Relaxed structures from a DFT study of the asymmetric 61.9° grain boundary (1 -5 5)/(-7 -1 1) (Σ17) in L12 Al3Sc

They can include metastable forms and reference structures, such as a clean host or a free molecule. Learned potentials proposed many of the starting structures, and made any amorphous part.

A form of the boundary (156 Al and 52 Sc atoms), relaxed in r2SCAN:
208
Lattice="5.7793 0 -0.0007 2.8897 20.6364 -0.0183 0.0078 -6.9701 30.3999" pbc="T T T"
Al 4.334 12.344 0.204
Sc 7.223 12.342 0.204
Al 2.884 2.028 0.345
Al 5.784 2.028 0.344
Sc 7.224 16.382 0.747
Al 4.335 16.384 0.767
Al 2.886 6.08 0.978
Al 5.784 6.08 0.978
Al 1.446 -0.209 1.43
Sc 4.335 -0.208 1.407
Al 2.889 10.112 1.438
Al 5.781 10.111 1.44
Al 2.895 14.163 1.895
Al 5.775 14.163 1.895
Al 1.445 3.858 2.126
Sc 4.334 3.862 2.094
Al 2.89 18.192 2.52
Al 5.781 18.192 2.52
Al 1.446 7.897 2.726
Sc 4.335 7.912 2.688
Sc 4.335 11.934 3.066
Al 7.225 11.936 3.051
Al 2.885 1.61 3.184
Al 5.784 1.61 3.185
Al 7.227 15.984 3.586
Sc 4.336 15.972 3.654
Al 2.889 5.699 3.878
Al 5.781 5.7 3.879
Al 4.336 -0.644 4.232
Sc 1.447 -0.652 4.288
Al 2.89 9.733 4.364
Al 5.78 9.734 4.362
Al 2.912 13.749 4.723
Al 5.759 13.749 4.725
Sc 1.446 3.391 5.043
Al 4.335 3.428 4.956
Al 2.871 17.766 5.399
Al 5.802 17.767 5.395
Al 4.336 7.594 5.73
Sc 1.446 7.569 5.773
Al 4.336 11.664 5.917
Sc 7.225 11.654 5.859
Al 2.892 1.129 5.984
Al 5.78 1.128 5.986
Sc 7.226 15.478 6.365
Al 4.337 15.543 6.5
Al 3.01 5.276 6.579
Al 5.66 5.276 6.579
Sc 4.337 -1.006 7.052
Al 1.446 -1.109 7.181
Al 2.924 9.749 7.294
Al 5.748 9.751 7.296
Sc 4.335 2.714 7.823
Al 2.893 12.987 7.914
Al 5.78 12.985 7.915
Al 1.446 2.448 7.973
Sc 1.445 5.192 8.817
Al 2.915 15.54 8.772
Al 5.758 15.539 8.772
Al 4.335 5.196 8.933
Sc 4.335 7.982 9.01
Al 1.446 8.042 9.087
Al 2.893 18.353 9.179
Al 5.781 18.353 9.179
Al 2.897 0.476 9.441
Al 5.774 0.475 9.441
Al 4.337 10.863 9.641
Sc 7.226 10.926 9.636
Al 2.893 3.287 10.31
Al 5.777 3.287 10.309
Al 7.226 13.715 10.343
Sc 4.337 13.641 10.402
Al 2.881 6.29 10.944
Al 5.789 6.289 10.945
Al 4.337 16.557 10.9
Sc 7.227 16.562 10.982
Al 4.337 -1.249 11.412
Al 2.9 9.068 11.396
Al 5.772 9.068 11.394
Sc 1.447 -1.243 11.511
Al 1.446 1.546 12.014
Sc 4.335 1.534 12.016
Al 2.879 11.848 12.019
Al 5.793 11.847 12.019
Sc 1.446 4.386 12.589
Al 4.336 4.387 12.596
Al 2.892 14.699 12.642
Al 5.781 14.699 12.642
Al 1.446 7.24 13.204
Sc 4.336 7.244 13.206
Al 2.891 17.564 13.208
Al 5.781 17.564 13.208
Sc 7.226 10.05 13.749
Al 4.336 10.058 13.744
Al 2.899 -0.245 13.756
Al 5.772 -0.244 13.755
Al 2.891 2.576 14.33
Al 5.779 2.578 14.33
Sc 4.337 12.87 14.339
Al 7.227 12.866 14.35
Al 2.898 5.387 14.904
Al 5.774 5.388 14.903
Al 4.337 15.715 14.9
Sc 7.227 15.711 14.909
Sc 1.446 -2.071 15.485
Al 4.336 -2.075 15.494
Al 2.899 8.252 15.491
Al 5.775 8.253 15.49
Al 1.446 0.774 16.044
Sc 4.336 0.77 16.055
Al 2.894 11.062 16.064
Al 5.782 11.063 16.064
Sc 1.447 3.59 16.645
Al 4.337 3.581 16.649
Al 2.901 13.884 16.638
Al 5.774 13.885 16.638
Al 2.892 -3.924 17.186
Al 5.782 -3.924 17.186
Sc 4.337 6.396 17.188
Al 7.227 6.4 17.189
Al 2.892 -1.059 17.752
Al 5.781 -1.059 17.752
Al 4.337 9.253 17.798
Sc 7.227 9.254 17.805
Al 2.88 1.793 18.375
Al 5.794 1.792 18.375
Sc 4.338 12.106 18.378
Al 7.227 12.093 18.38
Sc 7.226 14.883 18.883
Al 2.901 4.572 19
Al 5.773 4.572 18.998
Al 4.336 14.889 18.982
Sc 1.446 -2.922 19.412
Al 5.792 7.35 19.45
Al 2.884 7.351 19.449
Al 4.336 -2.917 19.494
Sc 4.336 -0.002 19.992
Al 1.447 -0.075 20.05
Al 2.896 10.352 20.085
Al 5.78 10.353 20.084
Sc 1.447 2.714 20.757
Al 4.336 2.777 20.753
Al 2.899 13.165 20.953
Al 5.776 13.164 20.953
Al 2.892 -4.713 21.214
Al 5.78 -4.713 21.215
Al 7.227 5.597 21.306
Sc 4.338 5.658 21.384
Al 4.338 8.444 21.46
Al 2.915 -1.899 21.622
Al 5.758 -1.9 21.622
Sc 7.228 8.448 21.577
Al 7.227 11.192 22.421
Al 2.893 0.654 22.479
Al 5.78 0.652 22.48
Sc 4.338 10.925 22.57
Al 2.925 3.889 23.098
Al 5.749 3.891 23.1
Al 7.227 14.749 23.213
Sc 4.336 14.646 23.342
Al 3.013 8.364 23.815
Al 5.663 8.364 23.814
Al 4.336 -1.903 23.894
Sc 1.447 -1.838 24.028
Al 2.893 12.512 24.408
Al 5.781 12.511 24.41
Sc 1.448 1.986 24.535
Al 4.337 1.976 24.477
Sc 7.227 6.071 24.621
Al 4.337 6.046 24.664
Al 2.871 -4.127 24.999
Al 5.802 -4.126 24.995
Al 4.338 10.212 25.438
Sc 7.227 10.249 25.35
Al 2.914 -0.109 25.668
Al 5.761 -0.11 25.671
Al 2.893 3.905 26.031
Al 5.783 3.907 26.03
Sc 7.226 14.292 26.106
Al 4.337 14.283 26.162
Al 2.892 7.94 26.515
Al 5.784 7.941 26.516
Sc 4.337 -2.332 26.74
Al 1.446 -2.344 26.808
Al 2.889 12.03 27.209
Al 5.788 12.03 27.21
Al 1.448 1.704 27.343
Sc 4.338 1.705 27.328
Sc 4.338 5.728 27.706
Al 7.227 5.743 27.668
Al 2.892 -4.552 27.874
Al 5.783 -4.552 27.874
Sc 4.339 9.778 28.3
Al 7.228 9.782 28.268
Al 2.898 -0.523 28.499
Al 5.778 -0.523 28.499
Al 2.892 3.529 28.954
Al 5.784 3.528 28.956
Sc 4.338 13.847 28.987
Al 7.227 13.849 28.964
Al 2.889 7.56 29.416
Al 5.787 7.559 29.416
Sc 1.449 -2.742 29.647
Al 4.338 -2.744 29.627
Al 2.889 11.612 30.05
Al 5.789 11.612 30.049
Sc 1.45 1.298 30.19
Al 4.339 1.296 30.189

A form of the boundary (168 Al and 56 Sc atoms), relaxed in r2SCAN:
224
Lattice="5.7793 0 -0.0013 2.8897 20.6364 0.007 0.0061 9.1066 32.6908" pbc="T T T"
Al 2.891 2.036 0.249
Al 5.779 2.036 0.249
Sc 4.334 12.342 0.331
Al 7.224 12.336 0.335
Al 2.887 6.08 0.796
Al 5.784 6.079 0.796
Sc 4.335 16.368 0.922
Al 7.224 16.375 0.932
Al 2.893 10.118 1.437
Al 5.777 10.119 1.437
Sc 4.334 20.428 1.413
Al 7.224 20.435 1.416
Sc 1.445 3.858 1.93
Al 4.335 3.855 1.946
Al 2.895 14.158 2.093
Al 5.774 14.158 2.093
Sc 1.446 7.89 2.53
Al 4.335 7.895 2.542
Al 2.894 18.186 2.608
Al 5.775 18.187 2.608
Al 2.892 1.627 3.093
Al 5.778 1.626 3.092
Al 4.335 11.943 3.231
Sc 7.224 11.947 3.205
Al 2.891 5.66 3.675
Al 5.781 5.66 3.674
Sc 7.225 15.985 3.825
Al 4.335 15.972 3.857
Al 4.335 20.021 4.231
Sc 7.225 20.021 4.247
Al 2.893 9.705 4.298
Al 5.778 9.705 4.299
Sc 4.336 3.438 4.83
Al 1.446 3.454 4.764
Al 2.891 13.777 5.003
Al 5.78 13.777 5.004
Al 1.447 7.456 5.365
Sc 4.337 7.452 5.415
Al 2.89 17.81 5.514
Al 5.779 17.809 5.513
Al 2.871 21.841 5.913
Al 5.801 21.842 5.914
Al 1.446 11.512 6.08
Sc 4.335 11.478 6.162
Al 2.871 5.243 6.553
Al 5.802 5.242 6.552
Sc 4.334 15.638 6.901
Al 7.224 15.66 6.862
Sc 4.335 19.725 7.025
Al 2.886 9.224 7.1
Al 5.786 9.225 7.099
Al 7.225 19.738 7.084
Sc 1.447 2.961 7.544
Al 4.336 3.023 7.669
Al 5.903 13.35 7.713
Al 2.766 13.35 7.713
Sc 1.446 7.105 8.198
Al 4.335 7.009 8.328
Al 2.857 17.811 8.448
Al 5.813 17.809 8.446
Sc 1.446 10.781 8.96
Al 4.336 10.506 9.107
Al 2.89 21.043 9.082
Al 5.779 21.047 9.08
Al 2.92 2.953 9.937
Al 5.752 2.952 9.939
Sc 4.334 13.254 9.953
Al 7.225 13.257 10.071
Sc 7.223 16.042 10.16
Al 4.334 16.102 10.234
Al 2.887 5.772 10.299
Al 5.784 5.771 10.299
Al 2.883 8.538 10.59
Al 5.787 8.539 10.589
Al 7.225 18.921 10.798
Sc 4.335 18.984 10.791
Al 2.887 11.348 11.448
Al 5.782 11.349 11.448
Al 4.335 21.771 11.503
Sc 7.225 21.697 11.562
Sc 1.446 3.986 12.131
Al 4.336 3.979 12.052
Al 2.899 14.348 12.086
Al 5.769 14.349 12.086
Al 1.446 6.811 12.549
Al 2.881 17.125 12.545
Al 5.789 17.126 12.547
Sc 4.335 6.812 12.646
Sc 1.444 9.594 13.158
Al 4.334 9.604 13.154
Al 2.902 19.903 13.174
Al 5.768 19.902 13.173
Al 1.445 12.446 13.737
Sc 4.334 12.445 13.73
Al 2.89 22.757 13.797
Al 5.78 22.758 13.797
Al 2.887 4.988 14.353
Al 5.781 4.988 14.353
Al 4.334 15.296 14.351
Sc 7.224 15.301 14.351
Al 2.881 7.813 14.896
Al 5.788 7.813 14.896
Sc 4.335 18.106 14.901
Al 7.224 18.115 14.896
Al 2.888 10.635 15.471
Al 5.78 10.635 15.471
Al 4.334 20.924 15.504
Sc 7.224 20.926 15.492
Al 2.883 13.447 16.048
Al 5.785 13.446 16.048
Sc 4.334 23.77 16.06
Al 7.224 23.771 16.052
Al 1.444 5.984 16.636
Sc 4.334 5.985 16.628
Al 2.883 16.309 16.64
Al 5.785 16.308 16.64
Sc 1.444 8.829 17.196
Al 4.334 8.832 17.183
Al 2.888 19.12 17.216
Al 5.78 19.12 17.216
Al 1.444 11.64 17.792
Sc 4.333 11.649 17.787
Al 2.88 21.943 17.792
Al 5.787 21.942 17.792
Sc 1.444 14.454 18.336
Al 4.334 14.459 18.337
Al 2.887 24.767 18.334
Al 5.781 24.768 18.334
Al 2.888 6.997 18.89
Al 5.778 6.998 18.89
Sc 4.334 17.31 18.957
Al 7.223 17.309 18.95
Al 2.9 9.853 19.514
Al 5.766 9.852 19.513
Al 4.334 20.151 19.533
Sc 7.224 20.161 19.53
Sc 4.333 22.943 20.042
Al 2.879 12.63 20.141
Al 5.787 12.63 20.143
Al 7.222 22.944 20.138
Al 2.899 15.406 20.602
Al 5.769 15.407 20.601
Al 4.332 25.776 20.636
Sc 7.222 25.769 20.556
Sc 1.443 8.058 21.125
Al 4.333 7.984 21.185
Al 2.886 18.407 21.24
Al 5.781 18.407 21.239
Al 1.443 10.834 21.89
Sc 4.333 10.771 21.897
Al 2.881 21.216 22.099
Al 5.785 21.217 22.098
Al 2.884 23.984 22.388
Al 5.781 23.983 22.388
Sc 1.445 13.713 22.527
Al 4.334 13.653 22.454
Al 1.443 16.498 22.616
Sc 4.334 16.501 22.734
Al 2.916 26.803 22.749
Al 5.748 26.802 22.75
Al 2.889 8.708 23.608
Al 5.778 8.712 23.606
Al 4.332 19.249 23.581
Sc 7.222 18.974 23.728
Al 2.855 11.946 24.241
Al 5.811 11.944 24.24
Al 4.333 22.746 24.36
Sc 7.222 22.65 24.49
Al 2.765 16.405 24.974
Al 5.902 16.405 24.975
Al 4.332 26.732 25.019
Sc 7.221 26.794 25.143
Al 1.443 10.017 25.603
Al 2.882 20.53 25.589
Al 5.782 20.531 25.587
Sc 4.333 10.03 25.663
Al 1.444 14.095 25.825
Sc 4.334 14.117 25.787
Al 2.866 24.513 26.136
Al 5.797 24.512 26.134
Sc 4.333 18.277 26.526
Al 7.222 18.243 26.608
Al 2.867 7.913 26.774
Al 5.797 7.914 26.774
Al 2.889 11.946 27.174
Al 5.778 11.945 27.174
Sc 4.331 22.303 27.272
Al 7.221 22.299 27.322
Al 2.888 15.978 27.684
Al 5.777 15.979 27.684
Sc 4.332 26.317 27.857
Al 7.222 26.301 27.923
Sc 1.443 9.734 28.441
Al 2.89 20.05 28.388
Al 5.775 20.05 28.389
Al 4.333 9.734 28.456
Al 4.333 13.783 28.831
Sc 1.444 13.77 28.862
Al 2.887 24.095 29.013
Al 5.777 24.095 29.013
Sc 1.444 17.808 29.482
Al 4.333 17.812 29.456
Al 2.89 28.129 29.595
Al 5.776 28.128 29.595
Al 2.893 11.568 30.08
Al 5.774 11.569 30.079
Al 4.333 21.86 30.145
Sc 7.222 21.865 30.158
Al 2.894 15.597 30.594
Al 5.773 15.597 30.595
Al 4.333 25.9 30.741
Sc 7.223 25.897 30.758
Al 1.444 9.32 31.271
Sc 4.334 9.327 31.274
Al 2.891 19.636 31.25
Al 5.775 19.637 31.251
Al 1.444 13.38 31.756
Sc 4.333 13.387 31.765
Al 2.884 23.676 31.891
Al 5.781 23.675 31.891
Al 1.444 17.42 32.353
Sc 4.334 17.413 32.356
Al 2.889 27.719 32.438
Al 5.777 27.719 32.438

A form of the boundary (165 Al and 55 Sc atoms), relaxed in r2SCAN:
220
Lattice="5.7793 0 -0.0013 2.8897 20.6364 0.0059 0.0067 4.1099 31.9957" pbc="T T T"
Al 0 0 0
Al 2.89 0 0
Sc 1.445 10.318 0
Al 4.335 10.318 0
Al 4.335 14.361 0.439
Sc 7.225 14.358 0.44
Al 2.886 4.045 0.692
Al 5.782 4.045 0.693
Al 4.335 18.405 1.074
Sc 7.225 18.411 1.076
Al 2.883 8.107 1.241
Al 5.785 8.107 1.24
Al 2.889 12.133 1.646
Al 5.783 12.133 1.647
Al 1.444 1.816 1.789
Sc 4.334 1.814 1.776
Al 2.892 16.186 2.152
Al 5.779 16.186 2.152
Al 1.444 5.884 2.435
Sc 4.333 5.882 2.412
Al 1.445 9.927 2.946
Sc 4.335 9.952 2.901
Al 2.892 20.207 2.862
Al 5.778 20.207 2.861
Sc 4.336 13.967 3.27
Al 7.225 13.965 3.251
Al 2.895 3.626 3.568
Al 5.772 3.626 3.569
Sc 4.335 17.96 3.94
Al 7.225 17.98 3.941
Al 2.887 7.749 4.13
Al 5.782 7.751 4.13
Al 5.785 11.772 4.55
Al 4.334 1.355 4.614
Al 2.886 11.773 4.551
Sc 1.445 1.358 4.681
Al 2.894 15.782 4.975
Al 5.778 15.782 4.975
Sc 1.444 5.422 5.331
Al 4.334 5.461 5.274
Al 2.903 19.656 5.725
Al 5.767 19.656 5.724
Sc 1.446 9.685 5.993
Al 4.335 9.678 5.99
Al 4.336 13.678 6.04
Sc 7.226 13.689 6.008
Al 2.902 3.175 6.496
Al 5.768 3.175 6.499
Al 2.982 7.382 6.804
Al 5.686 7.38 6.802
Sc 7.225 17.383 6.831
Al 4.335 17.353 6.889
Al 4.334 21.399 7.446
Sc 7.224 21.422 7.385
Al 2.92 11.971 7.562
Al 5.752 11.971 7.564
Al 2.945 15.089 7.935
Al 5.726 15.089 7.935
Sc 4.336 5.129 8.181
Al 1.445 4.929 8.286
Al 2.963 19.003 8.556
Al 5.706 19.002 8.556
Sc 1.444 7.779 9.062
Al 4.334 7.777 9.113
Al 1.446 10.59 9.443
Sc 4.335 10.558 9.468
Al 2.939 21.342 9.715
Al 5.729 21.342 9.715
Al 4.337 13.47 9.845
Sc 7.226 13.471 9.819
Al 2.89 3.306 9.991
Al 5.78 3.305 9.99
Sc 4.336 16.545 10.086
Al 7.225 16.424 10.239
Al 2.903 6.016 10.672
Al 5.766 6.016 10.67
Sc 7.224 19.29 11.031
Al 4.334 19.364 11.037
Al 2.886 8.888 11.236
Al 5.783 8.889 11.237
Al 2.889 11.749 11.671
Al 5.783 11.748 11.67
Al 7.224 22.149 11.844
Sc 1.444 1.559 11.906
Al 2.9 14.609 12.071
Al 5.771 14.609 12.072
Al 1.445 4.32 12.375
Sc 4.335 4.295 12.407
Al 2.899 17.4 12.625
Al 5.771 17.4 12.625
Sc 1.444 7.119 12.955
Al 4.334 7.112 12.962
Al 2.886 20.24 13.378
Al 5.782 20.24 13.378
Al 1.444 9.949 13.5
Sc 4.334 9.957 13.471
Al 4.335 12.791 13.931
Sc 7.225 12.777 13.942
Al 2.899 2.511 14.09
Al 5.769 2.511 14.09
Sc 4.335 15.602 14.424
Al 7.224 15.596 14.409
Al 2.889 5.341 14.682
Al 5.779 5.341 14.681
Al 4.334 18.409 15.011
Sc 7.224 18.401 15.002
Al 2.894 8.153 15.257
Al 5.774 8.153 15.258
Sc 4.334 21.25 15.652
Al 7.223 21.252 15.661
Al 2.894 10.968 15.768
Al 5.774 10.968 15.768
Al 2.894 13.788 16.226
Al 5.775 13.788 16.226
Al 1.445 3.505 16.334
Sc 4.334 3.506 16.343
Al 2.895 16.604 16.737
Al 5.775 16.604 16.738
Al 4.335 6.347 16.984
Sc 1.445 6.355 16.992
Al 2.89 19.416 17.313
Al 5.779 19.416 17.313
Al 1.444 9.16 17.586
Sc 4.334 9.154 17.57
Al 2.899 22.246 17.904
Al 5.77 22.246 17.904
Sc 1.444 11.98 18.052
Al 4.334 11.966 18.063
Sc 4.335 14.799 18.524
Al 7.224 14.807 18.494
Al 2.886 4.516 18.616
Al 5.782 4.517 18.616
Al 4.335 17.644 19.032
Sc 7.224 17.638 19.04
Al 2.898 7.356 19.37
Al 5.77 7.356 19.369
Al 7.223 20.436 19.619
Sc 4.334 20.461 19.588
Al 2.898 10.147 19.923
Al 5.769 10.147 19.924
Sc 7.224 23.198 20.088
Al 1.444 2.607 20.151
Al 2.886 13.008 20.324
Al 5.78 13.007 20.323
Al 2.886 15.868 20.757
Al 5.783 15.868 20.758
Al 4.335 5.392 20.957
Sc 1.445 5.466 20.963
Al 2.902 18.74 21.324
Al 5.766 18.74 21.323
Al 1.443 8.332 21.755
Sc 4.333 8.212 21.908
Al 2.889 21.451 22.004
Al 5.779 21.451 22.003
Al 4.332 11.286 22.15
Sc 1.443 11.285 22.176
Al 2.939 3.414 22.28
Al 5.73 3.414 22.28
Sc 4.334 14.198 22.527
Al 7.223 14.167 22.551
Al 4.334 16.979 22.881
Sc 7.225 16.978 22.933
Al 2.963 5.754 23.439
Al 5.706 5.754 23.439
Al 7.223 19.827 23.708
Sc 4.333 19.627 23.813
Al 2.942 9.667 24.06
Al 5.723 9.668 24.059
Al 2.916 12.785 24.431
Al 5.749 12.786 24.432
Al 4.335 3.357 24.548
Sc 1.445 3.334 24.61
Al 4.334 7.403 25.105
Sc 1.444 7.373 25.163
Al 2.983 17.376 25.192
Al 5.686 17.375 25.19
Al 2.901 21.581 25.496
Al 5.767 21.581 25.498
Sc 1.443 11.068 25.987
Al 4.333 11.078 25.954
Al 4.334 15.079 26.005
Sc 7.223 15.071 26.001
Al 2.902 5.1 26.27
Al 5.766 5.1 26.27
Al 4.335 19.295 26.721
Sc 7.224 19.335 26.663
Al 2.891 8.974 27.02
Al 5.774 8.974 27.019
Sc 7.224 23.398 27.314
Al 2.884 12.984 27.445
Al 5.782 12.984 27.444
Al 4.335 23.401 27.38
Al 2.886 17.006 27.864
Al 5.782 17.007 27.864
Al 1.444 6.776 28.054
Sc 4.333 6.796 28.054
Al 2.897 21.13 28.426
Al 5.773 21.13 28.426
Al 1.443 10.791 28.743
Sc 4.333 10.789 28.724
Al 7.224 14.829 29.049
Al 2.891 4.549 29.133
Al 5.777 4.55 29.133
Sc 4.334 14.805 29.094
Sc 4.336 18.875 29.582
Al 7.224 18.872 29.56
Al 2.89 8.571 29.843
Al 5.777 8.57 29.842
Sc 4.335 22.943 30.218
Al 7.224 22.94 30.206
Al 2.886 12.624 30.347
Al 5.78 12.623 30.348
Al 2.884 16.649 30.754
Al 5.786 16.649 30.753
Sc 1.444 6.346 30.918
Al 4.333 6.351 30.92
Al 2.887 20.712 31.302
Al 5.783 20.712 31.302
Sc 1.444 10.398 31.555
Al 4.333 10.396 31.556

A form of the boundary (162 Al and 54 Sc atoms), relaxed in r2SCAN:
216
Lattice="5.7793 0 -0.0009 2.8897 20.6364 0.005 -2.881 -3.6572 31.4248" pbc="T T T"
Al 0 0 0
Al 2.89 0 0
Al 1.445 10.318 0
Sc 4.335 10.318 0
Al 2.888 4.025 0.438
Al 5.781 4.026 0.438
Sc 4.335 14.369 0.71
Al 7.224 14.367 0.725
Al 2.888 8.082 1.028
Al 5.782 8.083 1.029
Sc 4.334 18.442 1.232
Al 7.224 18.43 1.25
Sc 1.446 1.841 1.679
Al 4.336 1.819 1.726
Al 2.887 12.113 1.794
Al 5.783 12.113 1.794
Sc 1.446 5.855 2.103
Al 4.335 5.85 2.085
Al 2.895 16.184 2.445
Al 5.775 16.185 2.445
Sc 1.446 9.854 2.842
Al 4.335 9.877 2.849
Al 0 -0.34 2.937
Al 2.893 -0.339 2.938
Al 2.896 3.656 3.351
Al 5.777 3.655 3.351
Al 4.335 13.898 3.533
Sc 7.225 13.897 3.597
Al 2.885 7.663 3.841
Al 5.787 7.664 3.842
Al 4.336 18.008 4.112
Sc 7.226 17.975 4.182
Al 2.88 11.549 4.645
Al 5.791 11.549 4.644
Al 1.447 1.559 4.766
Sc 4.337 1.582 4.81
Sc 4.336 5.559 4.837
Al 1.447 5.549 4.868
Al 2.902 15.72 5.361
Al 5.772 15.72 5.362
Al 2.996 19.926 5.626
Al 5.679 19.925 5.625
Sc 4.336 9.247 5.723
Al 1.446 9.23 5.773
Sc 4.336 13.347 6.305
Al 2.859 3.848 6.385
Al 5.814 3.853 6.388
Al 1.447 13.296 6.362
Al 2.83 6.949 6.778
Al 5.842 6.948 6.777
Sc 4.337 17.645 7.016
Al 7.226 17.429 7.134
Al 2.822 10.855 7.462
Al 5.85 10.854 7.462
Al 1.447 -0.364 7.944
Sc 4.337 -0.371 7.878
Al 4.335 2.456 8.243
Sc 1.445 2.424 8.275
Al 2.843 13.168 8.632
Al 5.828 13.168 8.633
Al 1.446 5.347 8.684
Sc 4.336 5.362 8.659
Al 2.896 15.759 8.805
Al 5.777 15.758 8.803
Sc 1.445 8.41 8.965
Al 4.335 8.305 9.12
Al 2.905 18.487 9.485
Al 5.768 18.487 9.484
Al -0.005 0.752 10.033
Al 2.897 0.753 10.034
Sc 4.335 11.147 9.961
Al 1.446 11.207 9.964
Al -0.002 3.632 10.477
Al 2.893 3.631 10.476
Sc 1.446 14.029 10.807
Al 4.336 13.973 10.755
Al 2.876 6.501 10.928
Al 5.794 6.5 10.928
Sc 4.336 16.754 11.232
Al 7.227 16.784 11.208
Al 2.881 9.278 11.553
Al 5.79 9.278 11.553
Al 1.446 -1.047 11.737
Sc 4.336 -1.045 11.73
Sc 1.445 1.831 12.241
Al 4.335 1.824 12.263
Al 2.894 12.1 12.333
Al 5.779 12.099 12.333
Al 1.446 4.69 12.738
Sc 4.335 4.677 12.748
Al 2.903 14.972 12.98
Al 5.77 14.972 12.98
Sc 1.447 7.499 13.331
Al 4.336 7.488 13.311
Al 2.894 17.797 13.479
Al 5.778 17.798 13.478
Al 0.004 -0.003 13.976
Al 2.888 -0.003 13.976
Al 1.446 10.288 13.99
Sc 4.336 10.281 13.984
Al 0.003 2.866 14.503
Al 2.889 2.866 14.503
Sc 1.447 13.11 14.635
Al 4.336 13.108 14.65
Al 0.005 5.695 15.069
Al 2.887 5.694 15.069
Al 1.448 15.966 15.218
Sc 4.337 15.966 15.214
Al 1.447 -1.824 15.713
Sc 4.336 -1.824 15.712
Al 2.892 8.494 15.713
Al 5.781 8.494 15.712
Sc 1.447 1.022 16.212
Al 4.336 1.022 16.208
Al 2.896 11.293 16.356
Al 5.778 11.292 16.356
Al 1.447 3.879 16.776
Sc 4.336 3.878 16.79
Al 2.894 14.121 16.922
Al 5.78 14.121 16.922
Sc 1.447 6.707 17.441
Al 4.337 6.7 17.435
Al 2.895 16.991 17.449
Al 5.779 16.99 17.449
Al 0.005 -0.81 17.947
Al 2.889 -0.809 17.947
Al 1.447 9.5 18.114
Sc 4.337 9.488 18.094
Al 0.013 2.015 18.445
Al 2.88 2.015 18.445
Sc 1.448 12.31 18.677
Al 4.337 12.298 18.687
Al 0.005 4.889 19.092
Al 2.89 4.887 19.092
Al 1.449 15.163 19.162
Sc 4.338 15.156 19.184
Sc 1.447 18.033 19.696
Al 4.337 18.034 19.688
Al -0.007 7.71 19.872
Al 2.903 7.71 19.873
Al -1.443 0.204 20.218
Sc 1.447 0.234 20.193
Al -0.011 10.488 20.497
Al 2.907 10.487 20.497
Sc 4.337 2.959 20.619
Al 1.447 3.014 20.67
Al 2.89 13.356 20.949
Al 5.785 13.355 20.949
Al 2.886 16.235 21.392
Al 5.788 16.235 21.393
Sc 1.448 5.841 21.464
Al 4.337 5.78 21.461
Al 0.016 -1.499 21.941
Al 2.878 -1.499 21.94
Al 1.448 8.683 22.305
Sc 4.338 8.578 22.46
Al 0.006 1.229 22.622
Al 2.887 1.228 22.62
Al 4.338 11.64 22.741
Al -0.044 3.82 22.793
Al 2.94 3.819 22.794
Sc 1.447 11.625 22.766
Al 1.448 14.531 23.182
Sc 4.338 14.564 23.15
Sc 1.446 17.358 23.548
Al 4.337 17.351 23.481
Al -0.066 6.133 23.963
Al 2.962 6.133 23.964
Al -1.443 -0.442 24.291
Sc 1.446 -0.657 24.41
Al -0.059 10.039 24.648
Al 2.953 10.038 24.647
Al -0.03 13.135 25.038
Al 2.925 13.139 25.04
Sc 1.447 3.641 25.12
Al 4.336 3.692 25.063
Sc 1.447 7.74 25.702
Al 4.337 7.757 25.652
Al 0.104 -2.937 25.8
Al 2.788 -2.939 25.799
Al 0.012 1.267 26.063
Al 2.881 1.267 26.064
Sc 1.447 11.428 26.588
Al 4.336 11.439 26.557
Sc 1.446 15.405 26.615
Al 4.336 15.428 26.659
Al -0.007 5.438 26.781
Al 2.903 5.438 26.78
Sc -1.443 -0.988 27.243
Al 1.447 -1.021 27.313
Al -0.003 9.324 27.583
Al 2.898 9.324 27.585
Sc -1.442 3.09 27.828
Al 1.448 3.09 27.892
Al 0.007 13.332 28.075
Al 2.888 13.332 28.074
Al 0.001 -3.31 28.482
Al 2.894 -3.309 28.483
Al 1.448 7.111 28.576
Sc 4.337 7.133 28.583
Al 0.008 0.803 28.981
Al 2.888 0.804 28.98
Al 1.448 11.137 29.34
Sc 4.337 11.133 29.322
Al 0 4.875 29.631
Al 2.896 4.875 29.631
Sc 4.337 15.146 29.746
Al 1.447 15.169 29.699
Sc 1.449 -1.455 30.193
Al -1.44 -1.443 30.175
Al 0.001 8.905 30.397
Al 2.896 8.905 30.397
Al -1.441 2.621 30.7
Sc 1.448 2.618 30.715
Al 0.002 12.961 30.987
Al 2.895 12.962 30.987
